Relaxed surfaces of MgP2 (P41212)

Miller indices refer to the conventional cell with roughly a = 5.3 Å, c = 19.7 Å. A slab's termination, or an adsorbate's site, needn't be the most stable one. Unless it was free, the lattice is the bulk crystal's, which may come from another functional.

A (001) slab (8 Mg and 16 P atoms), relaxed in r2SCAN:
24
Lattice="5.31 0 0 0 5.31 0 0 0 31.9558" pbc="T T F"
P 4.107 1.419 7.253
Mg 0.591 3.157 7.616
P 5.17 0.023 8.629
P 2.821 2.567 8.583
P 3.744 4.179 9.815
Mg 1.905 0.68 10.064
Mg 4.671 3.455 12.075
P 1.189 1.629 12.32
P 0.124 0.141 13.488
P 2.777 2.557 13.559
P 3.844 1.067 14.723
Mg 2.015 4.554 14.977
Mg 4.554 2.015 16.979
P 1.067 3.844 17.233
P 2.557 2.777 18.397
P 0.141 0.124 18.468
P 1.629 1.189 19.636
Mg 3.455 4.671 19.881
Mg 0.68 1.905 21.892
P 4.179 3.744 22.141
P 0.023 5.17 23.327
P 2.567 2.821 23.372
Mg 3.157 0.591 24.34
P 1.419 4.107 24.703

A (111) slab (24 Mg and 48 P atoms), relaxed in r2SCAN:
72
Lattice="7.5094 0 0 3.7547 19.9922 0 0 0 25.1627" pbc="T T F"
P 3.545 4.421 7.733
P 2.066 1.074 7.835
Mg 1.014 4.396 7.866
P 7.567 17.135 7.858
P 9.372 18.254 7.896
P 3.616 17.242 8.081
P 7.688 2.142 8.272
P 3.997 12.679 8.369
P 3.622 2.279 8.739
Mg 5.719 0.716 8.77
Mg 5.671 18.626 8.805
Mg 6.293 13.363 8.972
P 3.746 6.133 9.091
Mg 3.029 14.927 9.106
P 7.888 15.362 9.102
Mg 5.612 7.83 9.204
P 7.637 6.35 9.299
Mg 1.892 9.896 9.693
P 1.973 7.359 9.806
P 7.325 11.241 10.174
P 3.806 11.423 10.164
P 5.513 10.032 10.442
Mg 0.742 2.679 10.684
P 3.315 2.691 10.876
P 7.134 4.985 11.023
Mg 4.597 4.829 11.103
P 7.392 16.088 11.151
P 5.615 17.341 11.19
P 9.43 19.859 11.306
P 3.832 16.038 11.363
P 3.846 0.844 11.938
P 7.849 12.17 12.149
Mg 9.324 17.412 12.127
P 7.44 0.877 12.228
Mg 2.933 12.482 12.308
Mg 1.929 7.441 12.45
Mg 5.684 19.374 12.712
P 7.44 5.946 12.935
Mg 6.688 14.333 12.855
Mg 5.57 9.403 13.036
P 4.095 14.645 13.013
P 3.846 5.979 13.225
P 7.587 10.777 13.8
P 5.676 6.956 13.857
P 1.861 9.474 13.973
P 3.637 10.727 14.012
P 7.134 1.837 14.14
Mg 4.597 1.994 14.06
P 3.315 4.132 14.286
Mg 8.252 4.144 14.479
P 9.268 16.783 14.72
P 7.56 15.393 14.999
P 3.57 15.574 14.989
P 5.728 19.457 15.357
Mg 5.647 16.919 15.469
P 0.127 0.473 15.863
Mg 9.367 18.985 15.959
P 3.746 0.69 16.071
P 4.133 11.453 16.061
Mg 6.783 11.888 16.057
Mg 2.538 13.452 16.191
P 3.622 4.544 16.423
Mg 5.719 6.106 16.392
Mg 1.916 8.189 16.358
P 7.751 14.137 16.793
P 7.688 4.681 16.891
P 7.37 9.573 17.081
Mg 1.014 2.427 17.297
P 2.066 5.749 17.328
P 5.618 8.561 17.267
P 3.812 9.68 17.305
P 3.545 2.402 17.43
